Relaxed structures: P212121 BaSiO3(001) on P-3m1 HfS2(0001)

4 cells of BaSiO3(001) on 9 of HfS2(0001), with [010] along [11-20]; the film is strained by +3.2% and −2.4% in the plane and +0.1% along its normal. The learned potential PET-MAD placed the film on the substrate, for up to three pairs of terminations. DFT then relaxed up to 6 Å on each side of the interface, with the rest of the substrate held and the rest of the film rigid, and the same atoms of each slab alone.

The interface (24 Ba, 36 Hf, 72 O, 72 S and 24 Si atoms), relaxed in r2SCAN+rVV10:
228
Lattice="10.8895 0 0 -5.4447 9.4306 0 0 0 53.76" pbc="T T F"
S 1.813 1.04 6.988
S 5.443 1.04 6.988
S 9.073 1.04 6.988
S -0.002 4.183 6.988
S 3.628 4.183 6.988
S 7.258 4.183 6.988
S -1.817 7.327 6.988
S 1.813 7.327 6.988
S 5.443 7.327 6.988
Hf 1.81 3.13 8.423
Hf 5.439 3.13 8.423
Hf 9.069 3.13 8.423
Hf -0.005 6.273 8.423
Hf 3.624 6.273 8.423
Hf 7.254 6.273 8.423
Hf -1.82 9.417 8.423
Hf 1.81 9.417 8.423
Hf 5.439 9.417 8.423
S -0.003 2.088 9.858
S 3.626 2.088 9.858
S 7.256 2.088 9.858
S -1.818 5.232 9.858
S 1.811 5.232 9.858
S 5.441 5.232 9.858
S -3.633 8.375 9.858
S -0.003 8.375 9.858
S 3.626 8.375 9.858
S 1.815 1.048 12.869
S 5.445 1.048 12.869
S 9.075 1.048 12.869
S 0 4.191 12.869
S 3.63 4.191 12.869
S 7.26 4.191 12.869
S -1.815 7.335 12.869
S 1.815 7.335 12.869
S 5.445 7.335 12.869
Hf 0 0 14.305
Hf 3.63 0 14.305
Hf 7.26 0 14.305
Hf -1.815 3.144 14.305
Hf 1.815 3.144 14.305
Hf 5.445 3.144 14.305
Hf -3.63 6.287 14.305
Hf 0 6.287 14.305
Hf 3.63 6.287 14.305
S 0 2.096 15.741
S 3.63 2.096 15.741
S 7.26 2.096 15.741
S -1.815 5.239 15.741
S 1.815 5.239 15.741
S 5.445 5.239 15.741
S -3.63 8.383 15.741
S 0 8.383 15.741
S 3.63 8.383 15.741
S 1.815 1.048 18.754
S 5.445 1.048 18.754
S 9.075 1.048 18.754
S 0 4.191 18.754
S 3.63 4.191 18.754
S 7.26 4.191 18.754
S -1.815 7.335 18.754
S 1.815 7.335 18.754
S 5.445 7.335 18.754
Hf 0 0 20.19
Hf 3.63 0 20.19
Hf 7.26 0 20.19
Hf -1.815 3.144 20.19
Hf 1.815 3.144 20.19
Hf 5.445 3.144 20.19
Hf -3.63 6.287 20.19
Hf 0 6.287 20.19
Hf 3.63 6.287 20.19
S 0 2.096 21.626
S 3.63 2.096 21.626
S 7.26 2.096 21.626
S -1.815 5.239 21.626
S 1.815 5.239 21.626
S 5.445 5.239 21.626
S -3.63 8.383 21.626
S 0 8.383 21.626
S 3.63 8.383 21.626
S 9.059 1.049 24.615
S 1.805 1.091 24.632
S 5.431 1.058 24.622
S 7.248 4.205 24.625
S -1.814 7.346 24.611
S 5.416 7.347 24.615
S 1.805 7.356 24.632
S -0.003 4.197 24.651
S 3.605 4.197 24.655
Hf -0.002 0.012 26.05
Hf -3.64 6.33 26.038
Hf 3.606 0.009 26.058
Hf 7.246 0.027 26.083
Hf 5.444 3.138 26.057
Hf 9.049 3.133 26.057
Hf 1.8 3.159 26.115
Hf -0.005 6.305 26.06
Hf 3.606 6.307 26.067
S -0.03 2.098 27.507
S 3.629 2.1 27.531
S 7.247 2.111 27.512
S -1.844 5.257 27.491
S 1.8 5.272 27.537
S 5.448 5.257 27.471
S -3.645 8.393 27.49
S -0.022 8.392 27.495
S 3.624 8.399 27.52
O 1.013 3.048 30.273
O 6.417 3.022 30.286
O 0.994 7.726 30.299
O 6.401 7.713 30.289
Ba 4.868 0.593 30.605
Ba 10.298 0.575 30.614
Ba -0.548 5.302 30.621
Ba 4.839 5.304 30.689
O 9.08 3.017 31.145
O -1.821 7.744 31.126
O 3.643 3.011 31.212
O 3.639 7.747 31.208
Si 2.078 2.719 31.395
Si 7.523 2.721 31.381
Si -3.371 7.427 31.377
Si 2.081 7.435 31.41
O 2.006 1.07 31.76
O 7.47 1.073 31.767
O 2.043 5.787 31.792
O 7.48 5.787 31.782
O 1.642 3.422 32.866
O 7.113 3.429 32.856
O -3.778 8.142 32.851
O 1.65 8.145 32.877
Si 1.536 0.342 33.186
Si 6.982 0.352 33.192
Si 1.546 5.055 33.207
Si 7.003 5.06 33.205
O -0.033 0.635 33.371
O 5.413 0.651 33.365
O -0.018 5.37 33.39
O 5.438 5.364 33.408
Ba -1.232 2.936 34.04
Ba -1.235 7.656 34.037
Ba 4.202 2.932 34.051
Ba 4.203 7.656 34.053
O 2.523 0.676 34.397
O 7.968 0.687 34.403
O -2.89 5.38 34.411
O 2.542 5.372 34.415
O -0.141 3.115 36.414
O 5.304 3.115 36.414
O -0.141 7.83 36.414
O 5.304 7.83 36.414
Ba 1.516 0.776 36.778
Ba 6.961 0.776 36.778
Ba 1.516 5.491 36.778
Ba 6.961 5.491 36.778
O 2.75 3.051 37.347
O 8.194 3.051 37.347
O -2.695 7.767 37.347
O 2.75 7.767 37.347
Si -1.158 3.384 37.612
Si 4.287 3.384 37.612
Si -1.158 8.099 37.612
Si 4.287 8.099 37.612
O 4.347 0.294 38.009
O 9.792 0.294 38.009
O -1.097 5.01 38.009
O 4.347 5.01 38.009
O -0.692 2.654 39.039
O 4.753 2.654 39.039
O -0.692 7.369 39.039
O 4.753 7.369 39.039
Si 4.831 1.028 39.429
Si 10.276 1.028 39.429
Si -0.613 5.743 39.429
Si 4.831 5.743 39.429
O 0.934 0.726 39.676
O 6.378 0.726 39.676
O 0.934 5.441 39.676
O 6.378 5.441 39.676
Ba 2.159 3.149 40.276
Ba 7.604 3.149 40.276
Ba -3.285 7.865 40.276
Ba 2.159 7.865 40.276
O 3.831 0.727 40.632
O 9.275 0.727 40.632
O -1.614 5.442 40.632
O 3.831 5.442 40.632
O 1.136 3.067 42.643
O 6.581 3.067 42.643
O -4.308 7.782 42.643
O 1.136 7.782 42.643
Ba 4.885 0.611 43.023
Ba 10.33 0.611 43.023
Ba -0.559 5.326 43.023
Ba 4.885 5.326 43.023
O 3.678 3.037 43.703
O 9.123 3.037 43.703
O -1.766 7.753 43.703
O 3.678 7.753 43.703
Si 2.107 2.737 43.866
Si 7.552 2.737 43.866
Si -3.338 7.452 43.866
Si 2.107 7.452 43.866
O 1.99 1.106 44.198
O 7.434 1.106 44.198
O 1.989 5.821 44.198
O 7.434 5.821 44.198
O 1.614 3.464 45.284
O 7.058 3.464 45.284
O -3.831 8.18 45.284
O 1.614 8.18 45.284
Si 1.583 0.395 45.679
Si 7.028 0.395 45.679
Si 1.583 5.111 45.679
Si 7.028 5.111 45.679
O 0.031 0.704 45.92
O 5.476 0.704 45.92
O 0.031 5.42 45.92
O 5.476 5.42 45.92
Ba -1.234 2.966 46.447
Ba 4.21 2.966 46.447
Ba -1.234 7.681 46.447
Ba 4.21 7.681 46.447
O 2.696 0.685 46.765
O 8.141 0.685 46.765
O -2.748 5.401 46.765
O 2.696 5.401 46.765

The strained slab of P212121 BaSiO3(001) alone (24 Ba, 72 O and 24 Si atoms), relaxed in r2SCAN+rVV10:
120
Lattice="10.8895 0 0 -5.4447 9.4306 0 0 0 30.24" pbc="T T F"
O 0.949 3.015 6.873
O 6.394 3.016 6.873
O 0.95 7.73 6.872
O 6.394 7.73 6.873
Ba 4.856 0.587 7.214
Ba 10.301 0.587 7.214
Ba -0.589 5.302 7.213
Ba 4.856 5.302 7.214
O 3.606 3.03 7.741
O 9.051 3.03 7.742
O -1.839 7.745 7.742
O 3.606 7.746 7.742
Si 2.05 2.723 7.97
Si 7.495 2.723 7.97
Si -3.394 7.438 7.97
Si 2.05 7.438 7.97
O 2.013 1.075 8.36
O 7.456 1.075 8.36
O 2.012 5.79 8.36
O 7.457 5.79 8.36
O 1.641 3.43 9.447
O 7.085 3.43 9.447
O -3.805 8.145 9.447
O 1.639 8.145 9.446
Si 1.519 0.347 9.778
Si 6.963 0.347 9.778
Si 1.519 5.062 9.778
Si 6.963 5.062 9.778
O -0.053 0.646 9.942
O 5.391 0.646 9.942
O -0.053 5.36 9.941
O 5.391 5.361 9.942
Ba -1.267 2.932 10.63
Ba 4.177 2.932 10.63
Ba -1.267 7.647 10.63
Ba 4.177 7.648 10.63
O 2.496 0.678 10.997
O 7.941 0.678 10.996
O -2.949 5.394 10.997
O 2.496 5.394 10.997
O -0.185 3.096 13.008
O 5.26 3.096 13.008
O -0.185 7.811 13.008
O 5.26 7.811 13.008
Ba 1.472 0.756 13.371
Ba 6.917 0.756 13.371
Ba 1.472 5.472 13.371
Ba 6.917 5.472 13.371
O 2.705 3.032 13.94
O 8.15 3.032 13.94
O -2.74 7.747 13.94
O 2.705 7.747 13.94
Si -1.202 3.364 14.206
Si 4.242 3.364 14.206
Si -1.202 8.079 14.206
Si 4.242 8.079 14.206
O 4.303 0.275 14.603
O 9.748 0.275 14.603
O -1.142 4.99 14.603
O 4.303 4.99 14.603
O -0.736 2.634 15.633
O 4.708 2.634 15.633
O -0.736 7.349 15.633
O 4.708 7.349 15.633
Si 4.787 1.008 16.023
Si 10.232 1.008 16.023
Si -0.658 5.723 16.023
Si 4.787 5.723 16.023
O 0.889 0.706 16.27
O 6.334 0.706 16.27
O 0.889 5.422 16.27
O 6.334 5.422 16.27
Ba 2.115 3.13 16.87
Ba 7.56 3.13 16.87
Ba -3.33 7.845 16.87
Ba 2.115 7.845 16.87
O 3.786 0.707 17.226
O 9.231 0.707 17.226
O -1.658 5.422 17.226
O 3.786 5.422 17.226
O 1.092 3.047 19.237
O 6.537 3.047 19.237
O -4.353 7.762 19.237
O 1.092 7.762 19.237
Ba 4.841 0.591 19.616
Ba 10.286 0.591 19.616
Ba -0.604 5.306 19.616
Ba 4.841 5.306 19.616
O 3.634 3.018 20.297
O 9.079 3.018 20.297
O -1.811 7.733 20.297
O 3.634 7.733 20.297
Si 2.063 2.717 20.46
Si 7.507 2.717 20.46
Si -3.382 7.432 20.46
Si 2.063 7.432 20.46
O 1.945 1.086 20.792
O 7.39 1.086 20.792
O 1.945 5.802 20.792
O 7.39 5.802 20.792
O 1.569 3.445 21.878
O 7.014 3.445 21.878
O -3.876 8.16 21.878
O 1.569 8.16 21.878
Si 1.539 0.376 22.273
Si 6.984 0.376 22.273
Si 1.539 5.091 22.273
Si 6.984 5.091 22.273
O -0.013 0.685 22.513
O 5.432 0.685 22.513
O -0.013 5.4 22.513
O 5.432 5.4 22.513
Ba -1.279 2.946 23.04
Ba 4.166 2.946 23.04
Ba -1.279 7.662 23.04
Ba 4.166 7.662 23.04
O 2.652 0.666 23.358
O 8.097 0.666 23.358
O -2.793 5.381 23.358
O 2.652 5.381 23.358
